Relaxed structures from a DFT study of Mn on Ga's site at the threading screw (c-type) dislocation in GaN (P63mc)

They can include metastable forms and reference structures, such as a clean host or a free molecule. Learned potentials proposed many of the starting structures, and made any amorphous part.

The defect in the dipole's cell (Ga335MnN336, charge -1, net moment 5 μB), relaxed in r2SCAN:
672
Lattice="17.5781 -19.2567 2.5678 20.6375 19.2567 -2.5087 0 0 10.3674" pbc="T T T"
N 15.381 13.301 -1.398
N 16.966 10.535 -1.341
N 23.313 10.563 -1.303
N 24.897 13.329 -1.29
N 20.14 10.551 -1.244
N 18.551 13.31 -1.193
N 21.724 13.323 -1.162
N 20.121 16.083 -0.951
N 23.296 16.093 -0.991
Ga 13.749 8.704 -0.919
Ga 26.519 8.729 -0.885
Ga 15.346 11.458 -0.805
Ga 15.343 5.952 -0.659
Ga 24.919 5.986 -0.676
Ga 16.94 8.706 -0.685
Ga 23.328 8.727 -0.666
Ga 24.925 11.476 -0.731
Ga 20.135 8.717 -0.598
Ga 18.537 11.46 -0.621
Ga 21.731 11.47 -0.598
Ga 16.936 14.21 -0.58
Ga 18.539 5.965 -0.509
Ga 21.731 5.978 -0.511
Ga 20.128 14.213 -0.463
Ga 23.322 14.222 -0.509
Ga 16.951 3.214 -0.326
Ga 20.142 3.225 -0.277
Ga 23.323 3.242 -0.344
N 4.25 3.241 -0.25
Ga 18.517 16.958 -0.247
Ga 21.704 16.965 -0.226
Ga 12.197 0.462 0.022
Ga 15.384 0.468 -0.007
Ga 18.567 0.471 0.005
Ga 21.738 0.483 0.013
Ga 24.884 0.515 -0.015
N 32.822 3.224 0.035
N 7.495 3.231 0.059
N 9.264 0.389 0.235
Ga 2.632 2.288 0.232
Ga 23.386 -2.262 0.379
Ga 5.827 2.287 0.354
Ga 34.457 2.259 0.385
N 28.256 -3.166 0.471
Ga 13.825 -2.284 0.483
N 9.052 5.952 0.502
N 31.229 5.962 0.487
Ga 26.569 -2.235 0.604
Ga 31.247 2.221 0.626
N 29.57 3.21 0.66
N 10.619 8.706 0.694
N 29.656 8.728 0.741
Ga 24.984 -5.012 0.779
N 8.949 -3.147 0.779
N 10.738 3.215 0.809
N 7.431 -5.926 0.922
Ga 12.244 -5.025 0.911
Ga 10.635 -2.245 0.94
Ga 9.05 2.386 0.873
Ga 7.393 5.034 0.873
Ga 32.87 5.009 0.867
N 28.062 5.965 0.938
N 12.22 5.946 0.972
N 13.791 8.698 1.037
Ga 10.65 -7.774 1.145
Ga 26.571 -7.776 1.076
N 31.383 -3.164 1.133
Ga 8.986 7.782 1.149
N 26.485 8.731 1.071
N 15.392 11.44 1.149
Ga 28.156 -4.989 1.176
N 24.901 11.496 1.225
N 5.816 -3.165 1.317
N 26.488 3.175 1.337
Ga 29.71 5.01 1.324
N 15.37 5.921 1.299
N 24.899 5.956 1.279
N 16.963 8.687 1.269
N 23.313 8.721 1.288
N 18.556 11.46 1.332
Ga 29.741 -7.782 1.44
Ga 9.064 -4.987 1.365
N 13.798 3.138 1.439
Ga 10.582 5.026 1.391
N 18.549 5.933 1.446
N 21.727 5.948 1.443
N 20.138 8.705 1.355
N 21.727 11.479 1.356
N 16.983 14.216 1.373
N 23.312 14.252 1.445
Ga 7.478 -7.773 1.501
N 34.53 -3.176 1.507
Ga 29.739 -2.191 1.515
Ga 12.162 7.79 1.535
N 20.142 14.235 1.491
N 16.969 3.166 1.631
N 23.328 3.184 1.613
Ga 28.114 7.797 1.551
Ga 13.756 10.54 1.642
Ga 31.329 -5.024 1.673
N 7.164 -0.372 1.665
N 28.237 0.357 1.706
N 20.15 3.18 1.679
Ga 26.523 10.562 1.719
N 18.555 16.993 1.706
N 21.719 17.002 1.728
Ga 5.877 -5.033 1.786
N 4.167 -0.39 1.807
N 32.896 -0.382 1.849
Ga 28.133 2.298 1.832
Ga 26.529 5.052 1.816
Ga 15.345 7.785 1.838
Ga 24.93 7.808 1.849
Ga 15.369 13.26 1.833
Ga 7.397 -2.254 1.891
N 1.028 -0.409 1.853
N 36.076 -0.412 1.913
N 15.412 0.395 1.949
N 24.97 0.415 1.948
Ga 13.75 5.029 1.868
Ga 16.95 10.529 1.889
Ga 23.334 10.558 1.927
Ga 24.93 13.316 1.938
N 29.521 -0.29 2.049
N 12.251 0.291 1.977
N 18.585 0.419 1.961
N 21.77 0.426 1.97
Ga 18.543 7.792 1.996
Ga 21.738 7.804 2.001
Ga 20.141 10.545 1.986
Ga 18.545 13.284 2.036
Ga 32.91 -2.293 2.133
Ga 12.229 2.22 2.055
Ga 16.948 5.043 2.097
Ga 23.337 5.059 2.084
Ga 21.735 13.302 2.067
Ga 4.249 -2.28 2.189
N 2.621 2.352 2.189
Ga 20.144 5.051 2.162
Ga 23.323 16.057 2.236
N 15.401 -16.029 2.308
N 18.613 -16.022 2.252
N 17.015 -2.337 2.279
N 20.207 -2.326 2.261
N 23.411 -2.322 2.338
Ga 8.806 0.344 2.31
Ga 15.379 2.289 2.318
Ga 24.942 2.314 2.278
N 34.444 2.344 2.347
N 5.806 2.381 2.304
Ga 20.129 16.043 2.277
N 13.837 -2.362 2.435
Ga 18.563 2.301 2.397
Ga 21.751 2.309 2.395
N 17.002 -13.29 2.507
N 20.213 -13.284 2.512
N 18.613 -5.071 2.486
N 21.811 -5.063 2.532
N 18.608 -10.549 2.609
N 17.011 -7.813 2.633
N 20.212 -7.807 2.618
N 15.418 -5.081 2.587
N 26.646 -2.344 2.581
Ga 2.601 0.462 2.589
Ga 5.718 0.474 2.586
N 31.224 2.411 2.637
N 13.791 -13.29 2.665
N 23.425 -13.288 2.692
N 15.403 -10.553 2.69
N 21.815 -10.545 2.685
N 25.01 -5.05 2.735
Ga 17.005 -0.453 2.7
Ga 20.183 -0.444 2.702
Ga 23.373 -0.431 2.726
Ga 26.581 -0.427 2.736
Ga 34.484 0.44 2.678
Ga 31.366 0.523 2.656
Ga 37.655 0.452 2.664
Ga 17.013 -16.975 2.801
N 13.812 -7.818 2.8
N 23.413 -7.8 2.754
Ga 13.845 -0.46 2.754
N 8.964 2.271 2.829
N 7.422 5.061 2.827
N 32.846 5.069 2.824
N 12.199 -10.541 2.918
N 25.016 -10.549 2.915
N 12.233 -5.092 2.863
N 10.681 -2.422 2.9
N 26.602 -7.798 3.032
Ga 18.617 -3.201 2.978
Ga 21.805 -3.188 3.012
Ga 4.201 3.213 2.977
Ga 15.414 -14.233 3.131
Ga 18.606 -14.223 3.062
Ga 21.793 -14.219 3.148
N 10.61 -7.773 3.103
N 28.202 -5.066 3.134
Ga 15.444 -3.211 3.068
Ga 10.717 -0.536 3.108
N 9.032 7.769 3.107
Ga 17.015 -11.475 3.241
Ga 20.202 -11.466 3.241
Ga 17.028 -5.963 3.206
Ga 20.21 -5.951 3.182
Ga 25.006 -3.163 3.183
Ga 32.856 3.179 3.239
Ga 15.43 -8.724 3.346
Ga 18.614 -8.714 3.259
Ga 21.798 -8.705 3.323
Ga 23.394 -5.939 3.308
N 9.012 -4.993 3.327
Ga 7.377 3.181 3.272
N 29.634 5.021 3.286
Ga 13.826 -11.477 3.395
Ga 23.385 -11.465 3.402
N 29.786 -7.798 3.397
Ga 13.853 -5.978 3.387
Ga 12.303 -3.243 3.366
N 10.627 4.973 3.353
Ga 24.977 -8.708 3.536
N 7.435 -7.756 3.459
N 29.931 -2.491 3.46
N 12.204 7.754 3.493
N 28.069 7.79 3.508
Ga 12.238 -8.711 3.575
Ga 26.561 -5.947 3.6
N 31.418 -5.09 3.622
N 13.79 10.529 3.598
Ga 10.649 -11.477 3.689
Ga 10.656 -5.938 3.73
N 5.847 -4.981 3.745
Ga 28.197 -3.233 3.697
Ga 8.979 5.929 3.726
Ga 31.287 5.933 3.713
N 26.489 10.562 3.674
N 27.957 2.256 3.788
N 13.794 4.987 3.826
N 26.459 5.042 3.77
N 15.376 7.764 3.794
N 24.895 7.802 3.803
N 16.966 10.534 3.843
N 15.38 13.3 3.786
Ga 9.064 -8.701 3.906
Ga 28.151 -8.709 3.865
N 7.431 -2.172 3.85
Ga 29.653 3.183 3.886
N 18.552 7.779 3.949
Ga 10.573 8.705 3.921
N 20.142 10.548 3.94
N 23.315 10.561 3.881
N 24.899 13.326 3.893
Ga 29.751 -5.963 4.025
Ga 9.08 -3.168 3.983
N 12.241 2.178 4
Ga 10.564 3.14 4.001
N 23.303 5.04 4.036
N 21.725 7.794 3.954
Ga 29.703 8.711 3.969
N 18.554 13.303 3.99
N 21.726 13.321 4.022
Ga 7.479 -5.934 4.149
N 33.001 -2.288 4.075
N 4.258 -2.233 4.144
Ga 29.729 -0.708 4.119
N 16.964 5.013 4.052
N 20.137 5.028 4.116
N 24.869 2.283 4.229
Ga 12.153 5.935 4.199
Ga 28.112 5.959 4.164
N 20.124 16.081 4.232
N 23.297 16.092 4.193
N 15.381 2.247 4.272
N 21.723 2.276 4.348
Ga 13.749 8.703 4.265
Ga 26.524 8.722 4.299
Ga 31.394 -3.299 4.384
N 18.555 2.265 4.351
Ga 15.345 11.458 4.379
Ga 5.897 -3.178 4.542
N 2.65 0.503 4.542
N 5.852 0.536 4.518
Ga 15.343 5.952 4.525
Ga 24.923 5.984 4.508
Ga 16.94 8.705 4.499
Ga 23.33 8.725 4.518
Ga 24.927 11.473 4.453
N 31.32 0.349 4.589
N 34.51 0.488 4.622
N 37.681 0.493 4.617
Ga 26.509 3.25 4.565
Ga 20.136 8.716 4.586
Ga 18.538 11.456 4.563
Ga 21.732 11.469 4.586
Ga 16.94 14.201 4.605
Ga 34.529 -3.236 4.737
N 13.775 -0.509 4.71
N 16.974 -0.491 4.655
N 20.153 -0.483 4.655
N 23.305 -0.479 4.678
N 26.384 -0.487 4.69
Ga 13.742 3.201 4.661
Ga 18.54 5.964 4.675
Ga 21.733 5.977 4.672
Ga 20.128 14.212 4.72
Ga 23.323 14.22 4.674
N 17.006 -16.916 4.759
Ga 23.325 3.242 4.839
N 18.598 -3.227 4.934
Ga 7.507 -0.404 4.904
Ga 27.997 0.505 4.907
N 4.249 3.242 4.934
Ga 16.951 3.214 4.858
Ga 20.142 3.225 4.907
Ga 18.517 16.957 4.932
N 18.605 -14.175 5.017
N 15.392 -3.234 5.025
N 21.803 -3.222 4.969
Ga 4.259 -0.449 5.04
Ga 21.705 16.965 4.957
N 15.404 -14.183 5.087
N 21.802 -14.165 5.102
N 20.213 -5.964 5.137
N 25.014 -3.216 5.144
Ga 1.058 -0.46 5.081
Ga 32.914 -0.525 5.065
Ga 36.087 -0.471 5.143
N 10.465 -0.406 5.089
N 17.006 -11.444 5.195
N 20.209 -11.438 5.195
N 18.61 -8.704 5.212
N 17.006 -5.969 5.16
Ga 12.197 0.462 5.206
Ga 15.383 0.467 5.177
Ga 18.566 0.471 5.189
Ga 21.735 0.483 5.197
Ga 24.876 0.514 5.169
N 7.495 3.232 5.243
N 32.781 3.191 5.208
N 15.405 -8.708 5.301
N 21.816 -8.703 5.277
N 13.797 -5.966 5.344
N 23.42 -5.962 5.265
N 12.168 -3.208 5.33
N 13.803 -11.448 5.351
N 23.412 -11.447 5.357
N 9.264 0.389 5.419
Ga 2.63 2.288 5.416
Ga 15.408 -16.066 5.537
Ga 18.598 -16.052 5.48
N 12.199 -8.706 5.532
N 25.018 -8.715 5.493
Ga 17.007 -2.285 5.508
Ga 20.195 -2.278 5.488
Ga 5.827 2.287 5.538
N 10.607 -11.47 5.647
N 26.621 -5.955 5.56
Ga 23.384 -2.262 5.563
Ga 34.44 2.253 5.571
Ga 17.008 -13.307 5.736
Ga 20.192 -13.296 5.741
N 10.592 -5.938 5.69
Ga 18.611 -5.036 5.715
N 28.243 -3.172 5.652
Ga 13.825 -2.285 5.667
N 9.052 5.953 5.686
N 31.223 5.955 5.671
Ga 18.606 -10.546 5.839
N 28.199 -8.725 5.823
Ga 20.205 -7.787 5.847
Ga 15.426 -5.041 5.817
Ga 21.8 -5.027 5.761
Ga 26.566 -2.233 5.79
N 29.586 3.178 5.838
Ga 13.827 -13.312 5.891
Ga 23.376 -13.3 5.918
Ga 15.421 -10.553 5.919
Ga 21.793 -10.541 5.914
N 9.021 -8.703 5.862
Ga 17.018 -7.794 5.863
Ga 31.24 2.164 5.891
N 10.619 8.708 5.878
N 29.656 8.726 5.925
Ga 13.832 -7.796 6.03
Ga 23.392 -7.782 5.982
N 29.792 -5.952 5.982
Ga 24.983 -5.012 5.962
N 8.95 -3.148 5.962
N 10.738 3.216 5.992
Ga 32.858 4.993 6.048
Ga 12.236 -10.554 6.144
Ga 24.979 -10.549 6.143
N 7.432 -5.928 6.106
Ga 12.244 -5.026 6.095
Ga 10.635 -2.246 6.124
Ga 9.05 2.387 6.057
Ga 7.393 5.034 6.057
N 28.065 5.955 6.116
N 12.22 5.947 6.155
N 13.791 8.7 6.221
Ga 10.65 -7.776 6.329
Ga 26.57 -7.776 6.26
N 31.378 -3.163 6.316
Ga 8.986 7.784 6.332
N 26.486 8.728 6.254
N 15.39 11.445 6.333
Ga 28.154 -4.987 6.362
N 24.901 11.494 6.408
Ga 9.064 -4.988 6.549
N 5.817 -3.166 6.501
N 26.486 3.178 6.521
Ga 29.713 4.99 6.513
N 15.369 5.922 6.482
N 24.9 5.957 6.463
N 16.963 8.689 6.453
N 20.137 8.706 6.539
N 23.313 8.721 6.472
N 18.554 11.463 6.516
N 21.727 11.479 6.54
Ga 29.74 -7.781 6.624
N 13.798 3.138 6.623
Ga 10.582 5.027 6.574
N 18.549 5.934 6.63
N 21.727 5.948 6.627
N 16.98 14.224 6.56
N 23.312 14.251 6.629
Ga 7.479 -7.776 6.685
N 34.539 -3.196 6.692
Ga 29.741 -2.164 6.702
Ga 12.163 7.791 6.719
Ga 28.115 7.79 6.733
N 20.141 14.235 6.674
N 7.165 -0.372 6.849
N 16.969 3.167 6.815
N 23.326 3.185 6.796
Ga 13.755 10.543 6.826
Ga 31.327 -5.021 6.857
N 28.181 0.349 6.882
N 20.149 3.18 6.863
Ga 26.524 10.56 6.902
N 18.554 16.994 6.887
N 21.718 17.002 6.911
Ga 5.878 -5.034 6.97
N 1.034 -0.409 7.036
N 4.169 -0.391 6.99
N 32.971 -0.434 6.997
Ga 28.121 2.284 7.028
Ga 26.529 5.052 7.001
Ga 15.345 7.786 7.021
Ga 24.93 7.808 7.033
Ga 15.366 13.267 7.016
Ga 7.398 -2.254 7.075
N 36.095 -0.411 7.098
N 15.411 0.395 7.133
N 18.584 0.419 7.145
N 24.959 0.416 7.132
Ga 13.75 5.03 7.052
Ga 16.949 10.531 7.072
Ga 23.334 10.558 7.111
Ga 24.93 13.316 7.121
N 29.485 -0.253 7.186
N 12.25 0.291 7.161
N 21.766 0.426 7.154
Ga 12.229 2.22 7.239
Ga 18.543 7.793 7.18
Ga 21.738 7.805 7.185
Ga 20.14 10.547 7.17
Ga 18.542 13.289 7.22
Ga 32.921 -2.296 7.319
Ga 16.948 5.043 7.281
Ga 20.144 5.052 7.346
Ga 23.337 5.059 7.267
Ga 21.734 13.302 7.251
N 18.609 -16.023 7.436
Ga 4.25 -2.28 7.372
N 20.206 -2.326 7.445
N 2.621 2.353 7.373
Ga 23.323 16.057 7.42
N 15.391 -16.032 7.495
N 17.015 -2.337 7.463
N 23.409 -2.322 7.522
Ga 8.807 0.344 7.493
Ga 15.379 2.289 7.502
Ga 24.939 2.315 7.462
N 34.43 2.348 7.533
N 5.806 2.381 7.487
Ga 20.127 16.043 7.459
N 13.836 -2.362 7.619
Ga 18.562 2.301 7.581
Ga 21.75 2.31 7.578
N 16.998 -13.292 7.691
N 20.211 -13.284 7.696
N 18.612 -5.072 7.67
N 21.811 -5.063 7.716
N 13.782 -13.301 7.848
N 18.607 -10.55 7.793
N 17.009 -7.815 7.817
N 20.212 -7.807 7.801
N 15.418 -5.082 7.77
N 26.642 -2.34 7.769
Ga 2.604 0.462 7.773
Ga 5.719 0.474 7.769
Ga 37.662 0.453 7.848
Mn 31.458 0.644 7.821
N 23.425 -13.287 7.876
N 15.4 -10.557 7.873
N 21.815 -10.545 7.868
N 23.414 -7.799 7.938
N 25.01 -5.049 7.918
Ga 13.845 -0.46 7.938
Ga 17.004 -0.453 7.884
Ga 20.181 -0.445 7.886
Ga 23.368 -0.43 7.91
Ga 26.57 -0.424 7.924
Ga 34.481 0.429 7.852
Ga 17.009 -16.976 7.986
N 13.811 -7.819 7.983
N 12.232 -5.093 8.047
N 8.964 2.271 8.013
N 31.158 2.545 7.955
N 7.423 5.062 8.01
N 32.853 5.099 8.002
N 12.197 -10.544 8.101
N 25.017 -10.547 8.099
N 10.68 -2.422 8.084
Ga 18.604 -14.223 8.246
N 26.604 -7.791 8.217
Ga 18.616 -3.202 8.162
Ga 21.805 -3.188 8.196
Ga 4.201 3.213 8.16
Ga 15.41 -14.235 8.316
Ga 21.792 -14.219 8.332
N 10.609 -7.775 8.287
N 28.207 -5.046 8.323
Ga 15.444 -3.212 8.252
Ga 10.717 -0.536 8.292
N 9.032 7.769 8.29
Ga 17.013 -11.476 8.425
Ga 20.201 -11.466 8.425
Ga 18.613 -8.714 8.442
Ga 17.028 -5.964 8.389
Ga 20.21 -5.951 8.366
Ga 25.006 -3.163 8.366
Ga 32.854 3.217 8.444
Ga 15.429 -8.726 8.529
Ga 21.799 -8.705 8.506
Ga 23.395 -5.939 8.492
N 9.011 -4.994 8.51
Ga 7.377 3.181 8.455
N 10.627 4.973 8.536
N 29.611 5.065 8.471
Ga 13.822 -11.483 8.578
Ga 23.385 -11.464 8.586
N 7.434 -7.757 8.642
N 29.786 -7.793 8.581
Ga 13.853 -5.979 8.57
Ga 12.302 -3.243 8.55
Ga 24.979 -8.705 8.719
N 29.941 -2.442 8.65
N 12.204 7.754 8.677
N 28.061 7.805 8.69
Ga 12.237 -8.714 8.759
Ga 26.566 -5.938 8.783
N 31.417 -5.076 8.807
N 13.791 10.53 8.782
Ga 10.647 -11.482 8.874
Ga 10.655 -5.939 8.914
N 5.847 -4.982 8.928
Ga 28.213 -3.205 8.878
Ga 8.979 5.929 8.91
Ga 31.282 5.942 8.893
N 26.487 10.567 8.857
Ga 28.152 -8.706 9.049
N 7.431 -2.173 9.034
N 27.95 2.265 8.977
N 13.794 4.987 9.01
N 26.454 5.048 8.956
N 15.376 7.765 8.977
N 24.893 7.805 8.988
Ga 9.063 -8.703 9.09
Ga 29.629 3.227 9.075
N 18.552 7.78 9.133
N 21.724 7.795 9.138
Ga 10.573 8.705 9.104
Ga 29.752 -5.956 9.208
Ga 9.08 -3.168 9.167
Ga 29.777 -0.61 9.211
N 12.241 2.178 9.184
Ga 10.565 3.14 9.185
N 16.964 5.013 9.235
N 23.301 5.04 9.22
Ga 29.701 8.716 9.151
Ga 7.479 -5.935 9.333
N 32.993 -2.261 9.275
N 4.258 -2.233 9.328
N 20.136 5.028 9.299
Ga 28.101 5.978 9.349
N 24.866 2.283 9.413
Ga 12.153 5.935 9.382
N 15.381 2.247 9.456
N 18.555 2.265 9.535
N 21.723 2.276 9.532
Ga 31.389 -3.28 9.564
Ga 5.897 -3.178 9.726
N 2.65 0.502 9.726
N 5.852 0.536 9.702
Ga 26.504 3.253 9.747
N 16.975 -0.491 9.839
N 20.155 -0.482 9.84
N 34.508 0.487 9.814
N 37.681 0.493 9.803
Ga 13.742 3.201 9.845
N 17.005 -16.915 9.943
Ga 34.522 -3.223 9.918
N 13.776 -0.509 9.894
N 23.312 -0.478 9.862
N 26.402 -0.482 9.887
N 31.317 0.475 9.863
N 18.599 -3.227 10.117
Ga 7.507 -0.404 10.088
Ga 28.025 0.499 10.091
N 18.606 -14.174 10.2
N 15.393 -3.233 10.209
N 21.805 -3.222 10.153
Ga 32.886 -0.482 10.239
Ga 4.259 -0.45 10.224
N 15.405 -14.18 10.271
N 21.803 -14.165 10.285
N 17.007 -5.967 10.344
N 20.213 -5.963 10.32
N 25.017 -3.216 10.327
Ga 1.058 -0.461 10.265
Ga 36.086 -0.473 10.322
N 10.465 -0.406 10.273
N 17.007 -11.443 10.379
N 20.21 -11.437 10.379
N 18.611 -8.704 10.396
N 23.421 -5.961 10.449
N 13.807 -11.438 10.533
N 23.413 -11.447 10.54
N 15.407 -8.704 10.483
N 21.817 -8.703 10.461
N 13.797 -5.964 10.527
N 12.168 -3.207 10.514
Ga 15.403 -16.066 10.717
Ga 18.597 -16.051 10.663
N 12.2 -8.702 10.716
N 25.018 -8.714 10.676
N 26.623 -5.953 10.743
Ga 17.008 -2.284 10.692
Ga 20.196 -2.278 10.672
N 10.607 -11.459 10.831
Ga 17.009 -13.306 10.92
Ga 20.193 -13.296 10.925
N 10.592 -5.936 10.873
Ga 18.612 -5.035 10.899
Ga 21.8 -5.027 10.945
Ga 18.607 -10.546 11.022
N 9.02 -8.699 11.046
N 28.2 -8.724 11.007
Ga 17.019 -7.792 11.047
Ga 20.206 -7.787 11.031
Ga 15.427 -5.04 11
Ga 13.832 -13.299 11.074
Ga 23.377 -13.3 11.101
Ga 15.424 -10.548 11.103
Ga 21.794 -10.541 11.097
Ga 13.833 -7.794 11.213
Ga 23.393 -7.782 11.166
N 29.795 -5.951 11.165
Ga 12.237 -10.549 11.328
Ga 24.98 -10.549 11.327
